Relaxed surfaces of Ag2Ba2NiO2Se2 (I4/mmm)

Miller indices refer to the conventional cell with roughly a = 4.2 Å, c = 20.7 Å. A slab's termination, or an adsorbate's site, needn't be the most stable one. Unless it was free, the lattice is the bulk crystal's, which may come from another functional.

A (105) slab (12 Ag, 12 Ba, 6 Ni, 12 O and 12 Se atoms), relaxed in r2SCAN with the first 20 atoms held:
54
Lattice="8.4363 0 0 -2.1099 14.5388 0 0 0 24.5114" pbc="T T F"
O 2.108 13.009 10.804
O 6.327 13.009 10.804
Ag 0 4.975 11.53
Ag 4.218 4.975 11.53
Se 0 2.218 11.689
Se 4.218 2.218 11.689
Ba -0.001 14.19 12.048
Ba 4.217 14.19 12.048
O -0.001 11.479 12.256
Ni 2.109 11.479 12.256
O 4.218 11.479 12.256
Ni 6.327 11.479 12.256
Ba 0 8.769 12.464
Ba 4.218 8.769 12.464
Se 2.109 6.202 12.822
Se 6.327 6.202 12.822
Ag 2.109 3.445 12.982
Ag 6.327 3.445 12.982
O 2.109 9.95 13.708
O 6.327 9.95 13.708
O 0.047 1.32 8.442
Se 0.012 5.317 8.666
Se 4.22 5.263 8.654
Ba 6.428 2.538 9.041
Ba 2.02 2.667 9.107
Ag -0.033 7.895 9.128
Ag 4.26 7.853 9.089
O 3.766 14.534 9.279
O 0.17 14.445 9.404
Ni 2 14.374 9.441
Ba 4.19 11.875 9.542
Ni -1.876 14.413 9.451
Ba 0.04 11.744 9.59
Se 2.136 9.363 9.84
Se 6.311 9.409 9.848
Ag 6.325 6.139 10.043
Ag 2.12 6.229 10.045
Ag 4.207 2.191 14.466
Ag 0.002 2.281 14.469
Se 6.343 13.55 14.664
Se 2.081 13.595 14.672
Ba 4.177 11.215 14.922
Ba 0.027 11.084 14.969
O 4.047 8.513 15.108
Ni 6.093 8.546 15.061
Ni 2.217 8.585 15.07
O 0.451 8.424 15.232
Ag 6.36 0.524 15.383
Ag 2.067 0.567 15.422
Ba 4.307 5.753 15.404
Ba -0.101 5.882 15.47
Se 6.315 3.103 15.845
Se 2.107 3.157 15.858
O 6.28 7.099 16.07

A (105) slab with CO added as an adsorbate (12 Ag, 12 Ba, 1 C, 6 Ni, 13 O and 12 Se atoms, net moment 2 μB), relaxed in r2SCAN with the first 29 atoms held:
56
Lattice="8.4363 0 0 -2.1099 14.5388 0 0 0 24.5114" pbc="T T F"
O 0.047 1.32 7.192
Se 0.012 5.317 7.416
Se 4.22 5.263 7.404
Ba 6.428 2.538 7.791
Ag 4.26 7.853 7.839
Ba 2.02 2.667 7.857
Ag -0.033 7.895 7.878
O 3.766 14.534 8.029
Ni -1.876 14.413 8.201
O 0.17 14.445 8.154
Ni 2 14.374 8.191
Ba 0.04 11.744 8.34
Ba 4.19 11.875 8.292
Se 2.136 9.363 8.59
Se 6.311 9.409 8.598
Ag 6.325 6.139 8.793
Ag 2.12 6.229 8.795
O 2.108 13.009 9.554
O 6.327 13.009 9.554
Ag 0 4.975 10.28
Ag 4.218 4.975 10.28
Se 0 2.218 10.439
Se 4.218 2.218 10.439
Ba -0.001 14.19 10.798
Ba 4.217 14.19 10.798
O -0.001 11.479 11.006
Ni 2.109 11.479 11.006
O 4.218 11.479 11.006
Ni 6.327 11.479 11.006
Ba 4.194 8.707 11.047
Ba 0.019 8.734 11.128
Se 6.321 6.216 11.556
Se 2.058 6.227 11.655
Ag 2.1 3.527 11.808
Ag 6.302 3.504 11.805
O 2.044 10.058 12.397
O 6.443 9.923 12.578
Ag -0.023 2.164 13.183
Ag 4.179 2.226 13.198
Se 2.097 13.587 13.398
Se 6.344 13.572 13.383
O 4.165 8.564 13.565
Ba 4.23 11.217 13.634
Ba 0.042 11.164 13.713
Ni 6.1 8.525 13.825
Ni 2.375 8.788 13.816
Ag 2.114 0.528 14.175
Ag 6.31 0.503 14.151
Ba -0.225 5.585 14.293
Ba 4.128 5.931 14.338
Se 2.064 3.088 14.606
Se 6.264 3.059 14.614
O 0.642 8.456 14.642
O 6.306 7.082 14.812
C 1.704 7.807 15.084
O 1.762 6.835 15.843

A (105) slab with CO added as an adsorbate (12 Ag, 12 Ba, 1 C, 6 Ni, 13 O and 12 Se atoms, net moment 2 μB), relaxed in r2SCAN with the first 29 atoms held:
56
Lattice="8.4363 0 0 -2.1099 14.5388 0 0 0 24.5114" pbc="T T F"
O 0.047 1.32 7.192
Se 0.012 5.317 7.416
Se 4.22 5.263 7.404
Ba 6.428 2.538 7.791
Ag 4.26 7.853 7.839
Ba 2.02 2.667 7.857
Ag -0.033 7.895 7.878
O 3.766 14.534 8.029
Ni -1.876 14.413 8.201
O 0.17 14.445 8.154
Ni 2 14.374 8.191
Ba 0.04 11.744 8.34
Ba 4.19 11.875 8.292
Se 2.136 9.363 8.59
Se 6.311 9.409 8.598
Ag 6.325 6.139 8.793
Ag 2.12 6.229 8.795
O 2.108 13.009 9.554
O 6.327 13.009 9.554
Ag 0 4.975 10.28
Ag 4.218 4.975 10.28
Se 0 2.218 10.439
Se 4.218 2.218 10.439
Ba -0.001 14.19 10.798
Ba 4.217 14.19 10.798
O -0.001 11.479 11.006
Ni 2.109 11.479 11.006
O 4.218 11.479 11.006
Ni 6.327 11.479 11.006
Ba 4.189 8.761 11.053
Ba 0.029 8.753 11.194
Se 2.131 6.164 11.566
Se 6.337 6.249 11.617
Ag 2.147 3.452 11.798
Ag 6.3 3.496 11.767
O 2.142 10.097 12.41
O 6.338 10.015 12.486
Ag 4.23 2.126 13.239
Ag -0.005 2.241 13.191
Se 6.349 13.591 13.414
Se 2.078 13.643 13.458
O 4.054 8.283 13.673
Ni 2.269 8.571 13.675
Ba 4.186 11.21 13.668
O 0.528 8.242 13.768
Ni 5.959 8.699 13.767
Ba -0.015 11.009 13.82
Ba 4.296 5.728 14.091
Ba -0.016 5.83 14.116
Ag 6.373 0.528 14.169
Ag 2.061 0.596 14.193
Se 2.114 3.235 14.594
Se 6.333 3.166 14.582
O 6.444 7.52 15.344
C 6.883 8.74 15.282
O -0.974 9.483 16.052

A (105) slab with CO added as an adsorbate (12 Ag, 12 Ba, 1 C, 6 Ni, 13 O and 12 Se atoms, net moment 2 μB), relaxed in r2SCAN with the first 29 atoms held:
56
Lattice="8.4363 0 0 -2.1099 14.5388 0 0 0 24.5114" pbc="T T F"
O 0.047 1.32 7.192
Se 0.012 5.317 7.416
Se 4.22 5.263 7.404
Ba 6.428 2.538 7.791
Ag 4.26 7.853 7.839
Ba 2.02 2.667 7.857
Ag -0.033 7.895 7.878
O 3.766 14.534 8.029
Ni -1.876 14.413 8.201
O 0.17 14.445 8.154
Ni 2 14.374 8.191
Ba 0.04 11.744 8.34
Ba 4.19 11.875 8.292
Se 2.136 9.363 8.59
Se 6.311 9.409 8.598
Ag 6.325 6.139 8.793
Ag 2.12 6.229 8.795
O 2.108 13.009 9.554
O 6.327 13.009 9.554
Ag 0 4.975 10.28
Ag 4.218 4.975 10.28
Se 0 2.218 10.439
Se 4.218 2.218 10.439
Ba -0.001 14.19 10.798
Ba 4.217 14.19 10.798
O -0.001 11.479 11.006
Ni 2.109 11.479 11.006
O 4.218 11.479 11.006
Ni 6.327 11.479 11.006
Ba 4.206 8.735 11.069
Ba 0.019 8.726 11.163
Se 6.334 6.226 11.537
Se 2.109 6.223 11.599
Ag 2.145 3.513 11.798
Ag 6.296 3.502 11.786
O 2.13 10.007 12.435
O 6.335 9.98 12.539
Ag 4.208 2.192 13.239
Ag 0.006 2.311 13.192
Se 2.094 13.638 13.414
Se 6.338 13.596 13.406
O 4.097 8.577 13.649
Ba 0.013 11.146 13.703
Ba 4.201 11.224 13.655
O 0.345 8.556 13.797
Ni 6.115 8.587 13.804
Ni 2.203 8.708 13.797
Ag 6.372 0.571 14.135
Ba 4.297 5.818 14.13
Ag 2.06 0.597 14.169
Ba -0.112 5.922 14.209
Se 2.103 3.19 14.611
Se 6.322 3.158 14.589
O 6.273 7.14 14.817
C 2.13 8.008 15.356
O 1.994 7.627 16.435

A (105) slab with CO added as an adsorbate (12 Ag, 12 Ba, 1 C, 6 Ni, 13 O and 12 Se atoms, net moment 2 μB), relaxed in r2SCAN with the first 29 atoms held:
56
Lattice="8.4363 0 0 -2.1099 14.5388 0 0 0 24.5114" pbc="T T F"
O 0.047 1.32 7.192
Se 0.012 5.317 7.416
Se 4.22 5.263 7.404
Ba 6.428 2.538 7.791
Ag 4.26 7.853 7.839
Ba 2.02 2.667 7.857
Ag -0.033 7.895 7.878
O 3.766 14.534 8.029
Ni -1.876 14.413 8.201
O 0.17 14.445 8.154
Ni 2 14.374 8.191
Ba 0.04 11.744 8.34
Ba 4.19 11.875 8.292
Se 2.136 9.363 8.59
Se 6.311 9.409 8.598
Ag 6.325 6.139 8.793
Ag 2.12 6.229 8.795
O 2.108 13.009 9.554
O 6.327 13.009 9.554
Ag 0 4.975 10.28
Ag 4.218 4.975 10.28
Se 0 2.218 10.439
Se 4.218 2.218 10.439
Ba -0.001 14.19 10.798
Ba 4.217 14.19 10.798
O -0.001 11.479 11.006
Ni 2.109 11.479 11.006
O 4.218 11.479 11.006
Ni 6.327 11.479 11.006
Ba 4.242 8.748 11.112
Ba -0.02 8.761 11.181
Se 6.328 6.195 11.536
Se 2.106 6.244 11.66
Ag 2.124 3.517 11.804
Ag 6.32 3.474 11.795
O 2.071 10.069 12.429
O 6.328 9.98 12.56
Ag 0.015 2.133 13.176
Ag 4.211 2.172 13.192
Se 2.147 13.642 13.396
Se 6.325 13.635 13.383
Ni 2.361 8.584 13.687
Ba 4.257 11.155 13.698
Ba 0.042 11.347 13.672
O 4.158 8.418 13.811
O 0.407 8.24 13.911
Ni 6.147 8.452 13.895
Ag 2.132 0.527 14.196
Ag 6.338 0.518 14.194
Ba -0.129 5.561 14.154
Ba 4.321 5.744 14.232
Se 2.107 3.103 14.611
Se 6.314 3.067 14.604
C -0.607 8.739 14.603
O 6.359 6.895 14.826
O -0.438 9.466 15.584

A (105) slab (12 Ag, 12 Ba, 6 Ni, 12 O and 12 Se atoms), relaxed in r2SCAN with the first 29 atoms held:
54
Lattice="8.4363 0 0 -2.1099 14.5388 0 0 0 24.5114" pbc="T T F"
O 0.047 1.32 7.192
Se 0.012 5.317 7.416
Se 4.22 5.263 7.404
Ba 6.428 2.538 7.791
Ag 4.26 7.853 7.839
Ba 2.02 2.667 7.857
Ag -0.033 7.895 7.878
O 3.766 14.534 8.029
Ni -1.876 14.413 8.201
O 0.17 14.445 8.154
Ni 2 14.374 8.191
Ba 0.04 11.744 8.34
Ba 4.19 11.875 8.292
Se 2.136 9.363 8.59
Se 6.311 9.409 8.598
Ag 6.325 6.139 8.793
Ag 2.12 6.229 8.795
O 2.108 13.009 9.554
O 6.327 13.009 9.554
Ag 0 4.975 10.28
Ag 4.218 4.975 10.28
Se 0 2.218 10.439
Se 4.218 2.218 10.439
Ba -0.001 14.19 10.798
Ba 4.217 14.19 10.798
O -0.001 11.479 11.006
Ni 2.109 11.479 11.006
O 4.218 11.479 11.006
Ni 6.327 11.479 11.006
Ba 4.206 8.742 11.077
Ba 0.023 8.725 11.17
Se 6.335 6.223 11.548
Se 2.115 6.207 11.603
Ag 2.156 3.498 11.807
Ag 6.286 3.497 11.794
O 2.123 10.087 12.384
O 6.323 9.928 12.559
Ag 4.209 2.135 13.243
Ag 0.005 2.295 13.183
Se 6.343 13.548 13.396
Se 2.086 13.628 13.438
Ni 2.22 8.621 13.703
Ba 0.022 11.09 13.702
Ba 4.185 11.202 13.652
O 4.036 8.49 13.754
Ni 6.073 8.522 13.82
O 0.458 8.44 13.882
Ag 6.392 0.531 14.143
Ag 2.04 0.571 14.183
Ba 4.303 5.753 14.156
Ba -0.108 5.899 14.234
Se 6.323 3.116 14.593
Se 2.1 3.164 14.619
O 6.266 7.082 14.844

A (105) slab (12 Ag, 12 Ba, 6 Ni, 12 O and 12 Se atoms), relaxed in HSE06+D4 with the first 29 atoms held:
54
Lattice="8.4363 0 0 -2.1099 14.5388 0 0 0 24.5114" pbc="T T F"
O 0.047 1.32 7.192
Se 0.012 5.317 7.416
Se 4.22 5.263 7.404
Ba 6.428 2.538 7.791
Ag 4.26 7.853 7.839
Ba 2.02 2.667 7.857
Ag -0.033 7.895 7.878
O 3.766 14.534 8.029
Ni -1.876 14.413 8.201
O 0.17 14.445 8.154
Ni 2 14.374 8.191
Ba 0.04 11.744 8.34
Ba 4.19 11.875 8.292
Se 2.136 9.363 8.59
Se 6.311 9.409 8.598
Ag 6.325 6.139 8.793
Ag 2.12 6.229 8.795
O 2.108 13.009 9.554
O 6.327 13.009 9.554
Ag 0 4.975 10.28
Ag 4.218 4.975 10.28
Se 0 2.218 10.439
Se 4.218 2.218 10.439
Ba -0.001 14.19 10.798
Ba 4.217 14.19 10.798
O -0.001 11.479 11.006
Ni 2.109 11.479 11.006
O 4.218 11.479 11.006
Ni 6.327 11.479 11.006
Ba 4.209 8.728 11.046
Ba 0.02 8.7 11.133
Se 6.332 6.211 11.503
Se 2.12 6.195 11.572
Ag 6.3 3.474 11.738
Ag 2.142 3.48 11.752
O 2.122 10.06 12.349
O 6.319 9.89 12.532
Ag 0.005 2.224 13.146
Ag 4.201 2.073 13.186
Se 6.342 13.495 13.331
Se 2.086 13.573 13.372
Ni 2.205 8.554 13.611
Ba 0.024 11.048 13.644
Ba 4.182 11.159 13.602
O 4.033 8.456 13.718
O 0.429 8.388 13.817
Ni 6.066 8.439 13.765
Ag 6.383 0.446 14.136
Ba 4.324 5.671 14.085
Ag 2.045 0.487 14.182
Ba -0.122 5.834 14.155
Se 6.315 3.046 14.495
Se 2.101 3.103 14.522
O 6.263 6.967 14.769
